Relaxed structures from a DFT study of these cases:
- MoOF4 adsorbed on amorphous HfO2 with 6.7 OH per nm²
- the reaction O-H* + MoOF4 → O-MoOF3* + HF on amorphous HfO2 with 6.7 OH per nm²
- the reaction MoOF4 → MoOF3* + F* on amorphous HfO2 with 6.7 OH per nm²
- the reaction O-H* + MoOF4 → O-MoF4(OH)* on amorphous HfO2 with 6.7 OH per nm²

They can include metastable forms and reference structures, such as a clean host or a free molecule. Learned potentials proposed many of the starting structures, and made any amorphous part.

A slab (F4H14Hf28MoO64), relaxed in r2SCAN+rVV10 with the first 49 atoms held:
111
Lattice="11.0452 0 0 -0.3012 10.8186 0 0 0 30" pbc="T T F"
H 3.936 6.808 6
O 4.146 7.474 6.655
H 0.503 1.544 7.021
H 2.618 3.776 7.006
O 1.034 0.885 7.479
O 1.971 3.436 7.627
H 6.892 8.544 7.691
O 1.544 9.102 7.87
O 9.528 8.735 8.066
Hf 3.057 7.979 8.209
H 4.377 10.627 8.22
O 2.018 6.307 8.3
O 4.565 9.685 8.312
O 6.901 8.256 8.61
Hf -0.088 9.996 8.558
O 10.165 4.413 8.75
Hf 2.333 1.742 8.914
O 4.261 1.958 8.916
Hf 1.026 4.792 8.981
H 6.879 6.044 8.958
O 9.872 0.572 9.287
O 6.962 5.309 9.578
O 7.57 2.533 9.751
Hf 8.725 8.243 9.782
O 1.72 0.124 9.932
Hf 5.617 9.168 10.042
O 1.548 3.061 10.13
Hf 8.717 4.309 10.109
O 3.958 7.954 10.117
Hf 5.618 2.347 10.356
O 9.403 6.454 10.39
O 10.53 9.066 10.431
O 5.564 0.263 10.567
Hf 8.797 1.012 10.78
O 7.66 9.826 10.836
O 0.983 5.385 10.872
O 5.046 4.194 10.951
O 6.887 7.56 10.973
O 9.74 2.813 11.216
Hf 6.206 5.764 11.69
O 1.466 8.172 11.661
Hf 0.732 10.249 11.7
Hf -0.152 6.857 11.828
Hf 0.517 3.438 11.92
O 7.726 4.499 11.956
O 4.279 2.08 12.061
O 6.846 1.814 12.203
Hf 3.387 7.977 12.179
O 5.192 9.052 12.168
O 9.96 0.184 12.264
O 0.996 1.494 12.359
O 4.184 6.141 12.359
O 10.286 5.048 12.605
O 2.785 10.191 12.571
Hf 5.145 0.309 12.654
Hf 7.387 8.704 12.746
Hf 4.037 3.946 12.811
O 9.409 8.113 12.828
O 2.058 4.079 13.146
O 6.807 6.87 13.434
O 6.706 10.465 13.494
Hf 7.433 3.161 13.591
O 5.794 4.375 13.617
O 0.436 9.913 13.734
O 0.415 6.853 13.931
Hf 10.756 1.066 13.997
O -0.051 3.154 14.192
O 8.83 1.775 14.321
O 3.008 8.101 14.254
O 4.464 0.093 14.561
O 3.832 2.745 14.605
Hf 10.292 5.149 14.594
O 8.304 4.745 14.822
Hf 10.165 8.623 14.772
Hf 2.254 10.097 14.766
O 7.865 8.715 14.913
O 6.464 1.915 14.982
H 5.602 5.217 14.989
O 1.524 1.212 15.084
Hf 1.898 3.315 15.07
Hf 7.82 0.204 15.165
O 3.241 5.17 15.269
Hf 7.519 6.645 15.3
Hf 1.942 6.821 15.405
O 9.549 10.521 15.373
O 9.534 6.843 15.638
O 0.807 4.983 15.846
O 5.776 5.683 15.868
O 0.976 8.634 15.863
Hf 4.72 1.577 15.962
O 6.431 0.181 16.74
O 3.09 10.807 16.697
O 2.951 3.039 16.956
Hf 4.169 4.962 17.064
O 5.427 3.22 17.184
H 6.377 3.37 17.157
O 2.98 6.765 17.203
H 5.901 10.225 17.264
H 2.769 0.068 17.427
O 7.263 7.23 17.397
H 2.578 2.928 17.839
H 6.512 6.754 17.935
H 8.003 7.441 17.972
H 2.939 7.198 18.072
O 5.404 6.006 18.473
F 3.365 4.67 18.927
F 3.521 7.302 19.754
Mo 4.801 5.954 20.225
F 5.579 4.288 20.507
O 5.906 6.929 21.002
F 3.545 5.486 21.509

A slab (F4H14Hf28MoO64), relaxed in r2SCAN+rVV10 with the first 49 atoms held:
111
Lattice="11.0452 0 0 -0.3012 10.8186 0 0 0 30" pbc="T T F"
H 3.936 6.808 6
O 4.146 7.474 6.655
H 0.503 1.544 7.021
H 2.618 3.776 7.006
O 1.034 0.885 7.479
O 1.971 3.436 7.627
H 6.892 8.544 7.691
O 1.544 9.102 7.87
O 9.528 8.735 8.066
Hf 3.057 7.979 8.209
H 4.377 10.627 8.22
O 2.018 6.307 8.3
O 4.565 9.685 8.312
O 6.901 8.256 8.61
Hf -0.088 9.996 8.558
O 10.165 4.413 8.75
Hf 2.333 1.742 8.914
O 4.261 1.958 8.916
Hf 1.026 4.792 8.981
H 6.879 6.044 8.958
O 9.872 0.572 9.287
O 6.962 5.309 9.578
O 7.57 2.533 9.751
Hf 8.725 8.243 9.782
O 1.72 0.124 9.932
Hf 5.617 9.168 10.042
O 1.548 3.061 10.13
Hf 8.717 4.309 10.109
O 3.958 7.954 10.117
Hf 5.618 2.347 10.356
O 9.403 6.454 10.39
O 10.53 9.066 10.431
O 5.564 0.263 10.567
Hf 8.797 1.012 10.78
O 7.66 9.826 10.836
O 0.983 5.385 10.872
O 5.046 4.194 10.951
O 6.887 7.56 10.973
O 9.74 2.813 11.216
Hf 6.206 5.764 11.69
O 1.466 8.172 11.661
Hf 0.732 10.249 11.7
Hf -0.152 6.857 11.828
Hf 0.517 3.438 11.92
O 7.726 4.499 11.956
O 4.279 2.08 12.061
O 6.846 1.814 12.203
Hf 3.387 7.977 12.179
O 5.192 9.052 12.168
O 9.942 0.157 12.271
O 0.973 1.479 12.32
O 4.193 6.124 12.354
O 2.743 10.166 12.541
Hf 5.192 0.306 12.64
O 10.293 5.051 12.597
Hf 4.042 3.955 12.838
O 9.417 8.076 12.789
Hf 7.413 8.765 12.76
O 2.074 3.966 13.162
O 6.778 6.968 13.51
Hf 7.487 3.113 13.611
O 5.826 4.309 13.602
O 6.656 10.462 13.559
O 0.375 9.925 13.749
Hf 10.79 1.091 13.94
O 0.37 6.879 13.94
O -0.074 3.147 14.131
O 2.992 8.103 14.239
O 8.853 1.658 14.26
O 4.385 0.13 14.476
Hf 10.231 5.124 14.581
Hf 10.209 8.516 14.748
Hf 2.238 10.077 14.731
O 8.296 4.666 14.812
O 3.863 2.833 14.922
H 5.838 4.832 14.932
O 8.13 8.946 14.859
O 1.581 1.211 14.986
O 6.493 1.879 15.027
Hf 1.854 3.287 15.127
O 3.268 5.262 15.081
Hf 7.85 0.196 15.286
Hf 7.419 6.664 15.378
Hf 1.937 6.784 15.391
O 9.449 6.808 15.62
O 0.78 5.009 15.788
O 9.806 10.666 15.75
O 5.936 5.275 15.865
O 0.972 8.603 15.859
Hf 4.806 1.385 15.992
O 5.944 10.663 16.568
O 3.051 10.735 16.651
F 10.883 2.222 16.792
O 6.571 7.715 16.831
H 5.792 9.733 16.806
Hf 4.218 4.805 16.852
F 8.446 1.262 17.035
O 2.584 3.419 17.149
O 2.897 6.507 17.22
O 5.186 2.94 17.436
H 2.396 10.79 17.36
Mo 10.375 0.524 17.531
H 6.042 7.262 17.506
H 6.126 3.016 17.642
H 1.895 3.629 17.79
O 0.881 0.006 17.888
H 3.016 6.989 18.042
F 9.122 9.883 18.164
O 4.938 5.717 18.489
F 9.993 1.45 19.09
H 5.58 5.308 19.074

A slab (F4H14Hf28MoO64), relaxed in r2SCAN+rVV10 with the first 49 atoms held:
111
Lattice="11.0452 0 0 -0.3012 10.8186 0 0 0 30" pbc="T T F"
H 3.936 6.808 6
O 4.146 7.474 6.655
H 0.503 1.544 7.021
H 2.618 3.776 7.006
O 1.034 0.885 7.479
O 1.971 3.436 7.627
H 6.892 8.544 7.691
O 1.544 9.102 7.87
O 9.528 8.735 8.066
Hf 3.057 7.979 8.209
H 4.377 10.627 8.22
O 2.018 6.307 8.3
O 4.565 9.685 8.312
O 6.901 8.256 8.61
Hf -0.088 9.996 8.558
O 10.165 4.413 8.75
Hf 2.333 1.742 8.914
O 4.261 1.958 8.916
Hf 1.026 4.792 8.981
H 6.879 6.044 8.958
O 9.872 0.572 9.287
O 6.962 5.309 9.578
O 7.57 2.533 9.751
Hf 8.725 8.243 9.782
O 1.72 0.124 9.932
Hf 5.617 9.168 10.042
O 1.548 3.061 10.13
Hf 8.717 4.309 10.109
O 3.958 7.954 10.117
Hf 5.618 2.347 10.356
O 9.403 6.454 10.39
O 10.53 9.066 10.431
O 5.564 0.263 10.567
Hf 8.797 1.012 10.78
O 7.66 9.826 10.836
O 0.983 5.385 10.872
O 5.046 4.194 10.951
O 6.887 7.56 10.973
O 9.74 2.813 11.216
Hf 6.206 5.764 11.69
O 1.466 8.172 11.661
Hf 0.732 10.249 11.7
Hf -0.152 6.857 11.828
Hf 0.517 3.438 11.92
O 7.726 4.499 11.956
O 4.279 2.08 12.061
O 6.846 1.814 12.203
Hf 3.387 7.977 12.179
O 5.192 9.052 12.168
O 9.966 0.185 12.264
O 0.98 1.511 12.372
O 4.148 6.129 12.367
Hf 5.168 0.311 12.644
O 10.28 5.048 12.647
O 2.785 10.197 12.558
Hf 7.381 8.708 12.746
Hf 4.016 3.92 12.783
O 9.421 8.097 12.803
O 2.058 3.987 13.182
O 6.73 6.922 13.458
O 6.702 10.485 13.477
Hf 7.442 3.169 13.597
O 5.784 4.367 13.565
O 0.433 9.9 13.717
Hf 10.76 1.068 14.001
O 0.436 6.817 13.979
O 3.042 8.132 14.247
O 8.861 1.783 14.252
O -0.013 3.22 14.356
O 4.471 0.15 14.536
O 3.923 2.791 14.648
Hf 10.201 5.15 14.63
Hf 2.28 10.125 14.732
O 8.267 4.746 14.803
Hf 10.129 8.625 14.756
O 7.908 8.799 14.841
H 5.622 5.019 14.894
O 1.599 1.128 15.025
O 6.534 1.932 15.023
Hf 7.859 0.203 15.144
Hf 1.967 3.141 15.153
Hf 7.38 6.76 15.393
Hf 1.968 6.982 15.447
O 9.589 10.551 15.374
O 2.794 5.059 15.515
O 9.418 6.878 15.573
O 5.662 5.524 15.78
O 0.97 8.693 15.881
Hf 4.812 1.53 16.015
O 0.451 5.562 16.381
O 6.455 0.089 16.691
O 3.15 10.71 16.679
F 0.73 3.121 16.889
O 3.216 2.769 16.996
O 3.307 6.931 17.041
O 6.744 7.649 17.043
H 6.483 3.42 17.088
Hf 4.191 4.877 17.055
H 5.995 10.032 17.077
O 5.555 3.204 17.233
H 2.529 10.752 17.413
H 2.628 2.562 17.731
F 9.513 4.512 17.727
H 6.206 7.169 17.691
H 3.588 7.544 17.724
Mo 0.262 4.893 18.088
F 2.238 4.778 18.281
O 5.015 5.752 18.639
O 0.157 6.284 18.995
H 5.596 5.29 19.247
F 0.231 3.557 19.386

A slab (F4H14Hf28MoO64), relaxed in r2SCAN+rVV10 with the first 49 atoms held:
111
Lattice="11.0452 0 0 -0.3012 10.8186 0 0 0 30" pbc="T T F"
H 3.936 6.808 6
O 4.146 7.474 6.655
H 0.503 1.544 7.021
H 2.618 3.776 7.006
O 1.034 0.885 7.479
O 1.971 3.436 7.627
H 6.892 8.544 7.691
O 1.544 9.102 7.87
O 9.528 8.735 8.066
Hf 3.057 7.979 8.209
H 4.377 10.627 8.22
O 2.018 6.307 8.3
O 4.565 9.685 8.312
O 6.901 8.256 8.61
Hf -0.088 9.996 8.558
O 10.165 4.413 8.75
Hf 2.333 1.742 8.914
O 4.261 1.958 8.916
Hf 1.026 4.792 8.981
H 6.879 6.044 8.958
O 9.872 0.572 9.287
O 6.962 5.309 9.578
O 7.57 2.533 9.751
Hf 8.725 8.243 9.782
O 1.72 0.124 9.932
Hf 5.617 9.168 10.042
O 1.548 3.061 10.13
Hf 8.717 4.309 10.109
O 3.958 7.954 10.117
Hf 5.618 2.347 10.356
O 9.403 6.454 10.39
O 10.53 9.066 10.431
O 5.564 0.263 10.567
Hf 8.797 1.012 10.78
O 7.66 9.826 10.836
O 0.983 5.385 10.872
O 5.046 4.194 10.951
O 6.887 7.56 10.973
O 9.74 2.813 11.216
Hf 6.206 5.764 11.69
O 1.466 8.172 11.661
Hf 0.732 10.249 11.7
Hf -0.152 6.857 11.828
Hf 0.517 3.438 11.92
O 7.726 4.499 11.956
O 4.279 2.08 12.061
O 6.846 1.814 12.203
Hf 3.387 7.977 12.179
O 5.192 9.052 12.168
O 9.984 0.154 12.23
O 1.004 1.466 12.309
O 4.173 6.121 12.33
O 2.814 10.193 12.545
Hf 5.203 0.321 12.62
O 10.314 5.064 12.602
Hf 7.367 8.691 12.737
Hf 4.035 4.002 12.758
O 9.386 8.091 12.782
O 2.107 3.858 13.142
O 6.718 6.878 13.464
O 6.72 10.468 13.462
Hf 7.496 3.131 13.611
O 5.774 4.249 13.608
O 0.459 9.862 13.741
Hf 10.799 1.059 13.953
O 0.372 6.93 14.025
O 8.872 1.73 14.199
O -0.056 3.131 14.154
O 2.904 8.122 14.275
O 4.5 0.175 14.505
Hf 10.224 5.145 14.583
Hf 10.046 8.588 14.746
Hf 2.326 10.17 14.675
O 8.285 4.648 14.804
O 7.928 8.766 14.817
H 5.811 4.796 14.943
O 1.593 1.219 15.028
O 3.184 5.174 15.02
Hf 7.924 0.154 15.121
O 6.607 1.878 15.091
Hf 1.888 3.3 15.142
O 3.937 2.855 15.323
O 9.621 10.556 15.319
Hf 7.377 6.655 15.373
Hf 1.97 6.689 15.489
O 9.39 6.787 15.544
O 0.76 4.934 15.763
O 5.913 5.231 15.87
O 1.073 8.91 16.035
Hf 4.98 1.332 16.109
O 6.269 10.695 16.692
O 3.142 10.781 16.672
Hf 4.243 4.619 16.86
O 6.584 7.674 16.891
O 3.396 6.581 17.016
H 6.184 9.763 16.977
F 9.851 8.736 17.12
O 2.393 3.571 17.24
F 0.84 6.895 17.322
H 2.812 0.172 17.371
H 6.016 7.22 17.526
O 5.137 2.754 17.638
H 1.71 4.059 17.715
H 3.358 6.984 17.89
Mo 0.583 8.936 17.855
O 0.553 10.587 18.142
H 5.703 2.795 18.409
O 4.832 5.323 18.636
F 2.285 8.653 18.565
H 5.248 4.888 19.379
F -0.21 8.22 19.364

A slab (F4H14Hf28MoO64), relaxed in r2SCAN+rVV10 with the first 49 atoms held:
111
Lattice="11.0452 0 0 -0.3012 10.8186 0 0 0 30" pbc="T T F"
H 3.936 6.808 6
O 4.146 7.474 6.655
H 0.503 1.544 7.021
H 2.618 3.776 7.006
O 1.034 0.885 7.479
O 1.971 3.436 7.627
H 6.892 8.544 7.691
O 1.544 9.102 7.87
O 9.528 8.735 8.066
Hf 3.057 7.979 8.209
H 4.377 10.627 8.22
O 2.018 6.307 8.3
O 4.565 9.685 8.312
O 6.901 8.256 8.61
Hf -0.088 9.996 8.558
O 10.165 4.413 8.75
Hf 2.333 1.742 8.914
O 4.261 1.958 8.916
Hf 1.026 4.792 8.981
H 6.879 6.044 8.958
O 9.872 0.572 9.287
O 6.962 5.309 9.578
O 7.57 2.533 9.751
Hf 8.725 8.243 9.782
O 1.72 0.124 9.932
Hf 5.617 9.168 10.042
O 1.548 3.061 10.13
Hf 8.717 4.309 10.109
O 3.958 7.954 10.117
Hf 5.618 2.347 10.356
O 9.403 6.454 10.39
O 10.53 9.066 10.431
O 5.564 0.263 10.567
Hf 8.797 1.012 10.78
O 7.66 9.826 10.836
O 0.983 5.385 10.872
O 5.046 4.194 10.951
O 6.887 7.56 10.973
O 9.74 2.813 11.216
Hf 6.206 5.764 11.69
O 1.466 8.172 11.661
Hf 0.732 10.249 11.7
Hf -0.152 6.857 11.828
Hf 0.517 3.438 11.92
O 7.726 4.499 11.956
O 4.279 2.08 12.061
O 6.846 1.814 12.203
Hf 3.387 7.977 12.179
O 5.192 9.052 12.168
O 9.971 0.178 12.254
O 0.975 1.464 12.331
O 4.179 6.113 12.334
O 2.788 10.171 12.536
Hf 5.169 0.303 12.637
O 10.28 5.046 12.579
Hf 4.033 3.998 12.787
O 9.399 8.106 12.789
Hf 7.375 8.698 12.76
O 2.092 3.869 13.153
O 6.749 6.874 13.477
O 6.697 10.464 13.514
Hf 7.485 3.114 13.611
O 5.792 4.247 13.609
O 0.439 9.9 13.722
O 0.39 6.873 13.906
Hf 10.777 1.059 14
O -0.073 3.155 14.149
O 3.02 8.113 14.239
O 8.853 1.716 14.28
O 4.404 0.154 14.507
Hf 10.229 5.149 14.563
Hf 10.153 8.589 14.75
Hf 2.238 10.075 14.745
O 8.311 4.626 14.88
H 5.819 4.847 14.921
O 7.932 8.757 14.856
O 1.561 1.219 15.049
O 3.219 5.217 14.999
O 6.544 1.867 15.095
Hf 7.905 0.127 15.2
O 3.877 2.853 15.228
Hf 1.847 3.304 15.15
Hf 7.416 6.689 15.394
Hf 1.932 6.799 15.362
O 9.631 10.506 15.387
O 9.455 6.825 15.596
O 0.759 5.043 15.779
O 5.899 5.285 15.844
O 0.985 8.611 15.851
Hf 4.897 1.323 16.065
O 6.111 10.622 16.642
O 3.077 10.683 16.689
F 10.689 2.588 16.806
Hf 4.185 4.685 16.787
H 5.996 9.688 16.901
O 6.612 7.631 16.957
F 8.487 1.426 17.222
O 2.367 3.587 17.223
O 2.937 6.455 17.166
H 2.471 10.737 17.433
H 6.038 7.112 17.544
O 5.004 2.806 17.579
H 1.696 4.162 17.609
F 9.729 4.732 17.808
Mo 9.286 2.957 17.97
H 3.136 6.918 17.983
H 5.711 2.889 18.224
F 7.559 3.516 18.388
O 4.925 5.563 18.454
H 5.639 5.188 18.973
O 9.884 2.479 19.43

A slab (F4H14Hf28MoO64), relaxed in r2SCAN+rVV10 with the first 49 atoms held:
111
Lattice="11.0452 0 0 -0.3012 10.8186 0 0 0 30" pbc="T T F"
H 3.936 6.808 6
O 4.146 7.474 6.655
H 0.503 1.544 7.021
H 2.618 3.776 7.006
O 1.034 0.885 7.479
O 1.971 3.436 7.627
H 6.892 8.544 7.691
O 1.544 9.102 7.87
O 9.528 8.735 8.066
Hf 3.057 7.979 8.209
H 4.377 10.627 8.22
O 2.018 6.307 8.3
O 4.565 9.685 8.312
O 6.901 8.256 8.61
Hf -0.088 9.996 8.558
O 10.165 4.413 8.75
Hf 2.333 1.742 8.914
O 4.261 1.958 8.916
Hf 1.026 4.792 8.981
H 6.879 6.044 8.958
O 9.872 0.572 9.287
O 6.962 5.309 9.578
O 7.57 2.533 9.751
Hf 8.725 8.243 9.782
O 1.72 0.124 9.932
Hf 5.617 9.168 10.042
O 1.548 3.061 10.13
Hf 8.717 4.309 10.109
O 3.958 7.954 10.117
Hf 5.618 2.347 10.356
O 9.403 6.454 10.39
O 10.53 9.066 10.431
O 5.564 0.263 10.567
Hf 8.797 1.012 10.78
O 7.66 9.826 10.836
O 0.983 5.385 10.872
O 5.046 4.194 10.951
O 6.887 7.56 10.973
O 9.74 2.813 11.216
Hf 6.206 5.764 11.69
O 1.466 8.172 11.661
Hf 0.732 10.249 11.7
Hf -0.152 6.857 11.828
Hf 0.517 3.438 11.92
O 7.726 4.499 11.956
O 4.279 2.08 12.061
O 6.846 1.814 12.203
Hf 3.387 7.977 12.179
O 5.192 9.052 12.168
O 9.938 0.184 12.26
O 0.989 1.49 12.34
O 4.159 6.136 12.372
O 2.78 10.213 12.528
Hf 5.165 0.305 12.636
O 10.29 5.086 12.663
Hf 4.026 3.928 12.77
O 9.447 8.087 12.838
Hf 7.395 8.704 12.759
O 2.07 4.049 13.158
O 6.752 6.912 13.465
O 6.689 10.468 13.502
Hf 7.438 3.161 13.601
O 5.791 4.369 13.552
O 0.408 9.919 13.702
Hf 10.731 1.061 13.97
O -0.037 3.166 14.137
O 0.476 6.796 14.127
O 8.834 1.775 14.294
O 3.053 8.218 14.256
O 4.432 0.235 14.509
O 3.878 2.903 14.674
Hf 10.228 5.133 14.654
Hf 2.245 10.193 14.707
O 8.29 4.738 14.805
Hf 10.152 8.622 14.799
H 5.66 4.962 14.914
O 7.912 8.768 14.863
O 1.532 1.205 15.048
O 6.495 1.953 15.026
Hf 1.892 3.239 15.076
Hf 7.832 0.203 15.169
Hf 7.404 6.728 15.393
O 9.565 10.548 15.376
O 2.658 5.148 15.58
O 9.452 6.84 15.627
Hf 2.033 7.117 15.569
O 5.708 5.465 15.797
O 0.994 8.862 15.859
Hf 4.748 1.581 16.005
O 0.327 4.291 16.344
O 6.415 0.134 16.705
O 3.138 10.76 16.658
O 3.634 7.074 16.904
H 4.423 7.634 16.907
O 3.004 2.827 16.959
Hf 4.158 4.912 17.047
O 6.666 7.631 17.025
H 5.945 10.107 17.143
F 0.766 6.604 17.203
O 5.415 3.165 17.283
H 6.356 3.369 17.309
H 2.536 10.74 17.408
H 6.35 7.068 17.748
H 2.547 2.587 17.774
Mo 0.295 4.774 18.147
F 9.5 4.974 18.055
F 2.301 4.953 18.273
O 5.01 5.557 18.695
O 0.475 3.26 18.834
H 4.622 6.2 19.292
F 0.27 5.893 19.621

A slab (H14Hf28O63), relaxed in r2SCAN+rVV10 with the first 49 atoms held:
105
Lattice="11.0452 0 0 -0.3012 10.8186 0 0 0 30" pbc="T T F"
H 3.936 6.808 6
O 4.146 7.474 6.655
H 0.503 1.544 7.021
H 2.618 3.776 7.006
O 1.034 0.885 7.479
O 1.971 3.436 7.627
H 6.892 8.544 7.691
O 1.544 9.102 7.87
O 9.528 8.735 8.066
Hf 3.057 7.979 8.209
H 4.377 10.627 8.22
O 2.018 6.307 8.3
O 4.565 9.685 8.312
O 6.901 8.256 8.61
Hf -0.088 9.996 8.558
O 10.165 4.413 8.75
Hf 2.333 1.742 8.914
O 4.261 1.958 8.916
Hf 1.026 4.792 8.981
H 6.879 6.044 8.958
O 9.872 0.572 9.287
O 6.962 5.309 9.578
O 7.57 2.533 9.751
Hf 8.725 8.243 9.782
O 1.72 0.124 9.932
Hf 5.617 9.168 10.042
O 1.548 3.061 10.13
Hf 8.717 4.309 10.109
O 3.958 7.954 10.117
Hf 5.618 2.347 10.356
O 9.403 6.454 10.39
O 10.53 9.066 10.431
O 5.564 0.263 10.567
Hf 8.797 1.012 10.78
O 7.66 9.826 10.836
O 0.983 5.385 10.872
O 5.046 4.194 10.951
O 6.887 7.56 10.973
O 9.74 2.813 11.216
Hf 6.206 5.764 11.69
O 1.466 8.172 11.661
Hf 0.732 10.249 11.7
Hf -0.152 6.857 11.828
Hf 0.517 3.438 11.92
O 7.726 4.499 11.956
O 4.279 2.08 12.061
O 6.846 1.814 12.203
Hf 3.387 7.977 12.179
O 5.192 9.052 12.168
O 9.968 0.173 12.258
O 0.994 1.487 12.347
O 4.176 6.12 12.338
Hf 5.156 0.298 12.633
O 10.288 5.042 12.592
O 2.791 10.189 12.552
Hf 4.034 3.977 12.8
O 9.408 8.103 12.805
Hf 7.382 8.685 12.75
O 2.075 3.957 13.149
O 6.758 6.881 13.464
O 6.707 10.46 13.48
Hf 7.483 3.144 13.59
O 5.799 4.294 13.593
O 0.448 9.913 13.729
O 0.399 6.869 13.913
Hf 10.789 1.068 13.989
O -0.064 3.158 14.21
O 3.01 8.12 14.247
O 8.86 1.74 14.268
O 4.469 0.081 14.537
Hf 10.245 5.151 14.576
O 8.294 4.713 14.822
Hf 10.16 8.61 14.753
Hf 2.251 10.089 14.76
H 5.723 4.995 14.872
O 7.914 8.749 14.876
O 6.549 1.886 15.041
O 3.882 2.83 15.01
Hf 7.895 0.152 15.135
O 1.557 1.232 15.079
Hf 1.874 3.337 15.127
O 3.214 5.248 15.057
Hf 7.475 6.66 15.383
Hf 1.918 6.809 15.372
O 9.608 10.524 15.388
O 9.505 6.842 15.62
O 0.755 5.035 15.822
O 5.825 5.435 15.79
O 0.986 8.642 15.858
Hf 4.88 1.414 15.999
O 6.523 0 16.724
O 3.104 10.763 16.702
Hf 4.201 4.815 16.866
H 6.014 9.949 17.088
O 2.441 3.561 17.198
O 2.866 6.506 17.225
O 6.972 7.35 17.223
H 2.775 0.086 17.415
O 5.052 2.904 17.488
H 1.732 4.074 17.606
H 7.628 7.865 17.701
H 3.031 7.03 18.011
H 5.672 3.035 18.21
H 5.758 6.256 18.312
O 5.086 5.565 18.445

A slab (H14Hf28O63), relaxed in r2SCAN+rVV10 with the first 49 atoms held:
105
Lattice="11.0452 0 0 -0.3012 10.8186 0 0 0 30" pbc="T T F"
H 3.936 6.808 6
O 4.147 7.473 6.655
H 0.503 1.544 7.021
H 2.618 3.776 7.005
O 1.034 0.885 7.479
O 1.971 3.436 7.627
H 6.892 8.544 7.691
O 1.544 9.102 7.87
O 9.528 8.735 8.066
Hf 3.057 7.979 8.209
H 4.377 10.627 8.22
O 2.018 6.307 8.3
O 4.565 9.685 8.312
O 6.901 8.257 8.61
Hf -0.088 9.996 8.559
O 10.165 4.413 8.75
Hf 2.333 1.742 8.914
O 4.261 1.958 8.916
Hf 1.026 4.792 8.981
H 6.879 6.044 8.958
O 9.872 0.572 9.287
O 6.962 5.309 9.578
O 7.571 2.533 9.751
Hf 8.725 8.243 9.782
O 1.72 0.124 9.932
Hf 5.617 9.168 10.042
O 1.548 3.061 10.13
Hf 8.717 4.309 10.109
O 3.958 7.954 10.117
Hf 5.618 2.347 10.356
O 9.403 6.454 10.389
O 10.53 9.066 10.431
O 5.564 0.263 10.567
Hf 8.797 1.012 10.78
O 7.66 9.826 10.836
O 0.983 5.385 10.872
O 5.046 4.194 10.951
O 6.887 7.56 10.973
O 9.74 2.813 11.216
Hf 6.206 5.764 11.69
O 1.466 8.172 11.661
Hf 0.733 10.249 11.7
Hf -0.152 6.857 11.828
Hf 0.517 3.438 11.92
O 7.726 4.499 11.956
O 4.279 2.079 12.061
O 6.846 1.814 12.203
Hf 3.387 7.977 12.179
O 5.192 9.052 12.168
O 9.962 0.167 12.26
O 0.986 1.482 12.341
O 4.174 6.114 12.334
O 2.795 10.181 12.549
Hf 5.157 0.299 12.635
O 10.294 5.038 12.593
Hf 7.384 8.694 12.745
Hf 4.032 3.993 12.777
O 9.407 8.095 12.793
O 2.088 3.905 13.16
O 6.738 6.885 13.468
O 6.696 10.459 13.483
Hf 7.481 3.129 13.607
O 5.78 4.259 13.612
O 0.45 9.905 13.729
O 0.39 6.87 13.913
Hf 10.788 1.064 13.988
O -0.068 3.154 14.22
O 3.013 8.112 14.239
O 8.861 1.729 14.262
O 4.444 0.124 14.534
Hf 10.226 5.149 14.578
O 8.282 4.701 14.808
Hf 10.155 8.6 14.752
O 7.937 8.761 14.84
Hf 2.249 10.088 14.76
H 5.785 4.889 14.931
O 3.204 5.217 15.049
Hf 7.909 0.133 15.139
O 1.566 1.225 15.073
O 6.559 1.866 15.072
O 3.895 2.85 15.217
Hf 1.866 3.327 15.152
Hf 7.434 6.691 15.377
Hf 1.92 6.804 15.36
O 9.625 10.521 15.391
O 9.472 6.838 15.614
O 0.746 5.044 15.82
O 5.871 5.334 15.85
O 0.993 8.623 15.862
Hf 4.92 1.349 16.066
O 3.103 10.71 16.711
O 6.241 10.724 16.707
Hf 4.19 4.708 16.826
O 6.711 7.625 16.997
H 6.144 9.806 17.018
O 2.37 3.58 17.233
O 2.942 6.498 17.182
H 2.775 0.013 17.428
O 5.05 2.829 17.559
H 1.683 4.14 17.613
H 6.207 7.07 17.607
H 2.993 7.053 17.96
H 5.499 2.978 18.394
O 4.963 5.329 18.566
H 4.718 5.965 19.237
